Relaxed surfaces of AuIn2 (Fm-3m)

Miller indices refer to the conventional cell with roughly a = 6.5 Å. A slab's termination, or an adsorbate's site, needn't be the most stable one. Unless it was free, the lattice is the bulk crystal's, which may come from another functional.

A (111) slab (4 Au and 8 In atoms), relaxed in r2SCAN:
12
Lattice="4.6467 0 0 -2.3233 4.0241 0 0 0 27.6189" pbc="T T F"
In 2.323 1.341 7.13
Au 0 0 8.08
In 0 2.683 9.021
In 0 0 10.929
Au 0 2.683 11.904
In 2.323 1.341 12.84
In 0 2.683 14.779
Au 2.323 1.341 15.715
In 0 0 16.69
In 2.323 1.341 18.598
Au 0 0 19.539
In 0 2.683 20.489

A (110) slab (7 Au and 14 In atoms), relaxed in r2SCAN:
21
Lattice="4.6467 0 0 0 6.5714 0 0 0 28.28" pbc="T T F"
In 2.323 1.688 7.037
In 2.323 4.883 7.037
Au 0 0 7.244
In 0 1.669 9.481
Au 2.323 3.286 9.52
In 0 4.903 9.481
Au 0 0 11.808
In 2.323 1.631 11.817
In 2.323 4.941 11.817
In 0 1.643 14.14
Au 2.323 3.286 14.14
In 0 4.928 14.14
Au 0 0 16.472
In 2.323 1.631 16.463
In 2.323 4.941 16.463
In 0 1.669 18.799
Au 2.323 3.286 18.76
In 0 4.903 18.799
Au 0 0 21.036
In 2.323 1.688 21.243
In 2.323 4.883 21.243

A (331) slab (10 Au and 20 In atoms), relaxed in r2SCAN:
30
Lattice="4.6467 0 0 2.3233 10.1272 0 0 0 28.662" pbc="T T F"
In 2.309 1.525 7.259
Au 6.951 10.073 7.723
In 4.626 8.412 7.853
In 4.629 5.418 8.436
Au 2.302 3.831 8.954
In 4.625 2.257 9.389
In 2.302 9.011 10.262
Au 4.622 7.449 10.637
In 2.302 5.852 10.89
In 2.313 2.7 11.631
Au 4.635 1.116 12.03
In 4.637 9.642 12.451
In 4.643 6.374 13.224
Au 2.324 4.781 13.582
In 4.647 3.184 13.968
In 4.646 0.014 14.694
Au 4.646 8.545 15.08
In 2.327 6.952 15.438
In 2.333 3.683 16.211
Au 4.658 2.082 16.632
In 2.334 0.498 17.031
In 4.668 7.473 17.772
Au 2.348 5.876 18.025
In 4.668 4.314 18.4
In 4.668 0.941 19.273
Au 4.668 9.494 19.708
In 2.341 7.907 20.226
In 2.344 4.913 20.808
Au 4.665 3.253 20.939
In 2.338 1.673 21.403

A (100) slab (10 Au and 20 In atoms), relaxed in r2SCAN:
30
Lattice="6.5714 0 0 0 6.5714 0 0 0 30.7684" pbc="T T F"
Au 0 0 7.797
In 1.775 1.789 8.758
In 4.796 1.789 8.758
In 1.775 4.783 8.758
In 4.796 4.783 8.758
Au 3.286 0 10.468
Au 0 3.286 10.51
In 1.645 1.635 12.082
In 4.926 1.635 12.082
In 1.645 4.937 12.082
In 4.926 4.937 12.082
Au 3.286 3.286 13.749
Au 0 0 13.755
In 1.645 1.643 15.384
In 4.926 1.643 15.384
In 1.645 4.929 15.384
In 4.926 4.929 15.384
Au 3.286 0 17.02
Au 0 3.286 17.013
In 1.645 1.651 18.686
In 4.926 1.651 18.686
In 1.645 4.92 18.686
In 4.926 4.92 18.686
Au 0 0 20.258
Au 3.286 3.286 20.3
In 1.775 1.497 22.01
In 4.796 1.497 22.01
In 1.775 5.074 22.01
In 4.796 5.074 22.01
Au 0 3.286 22.971
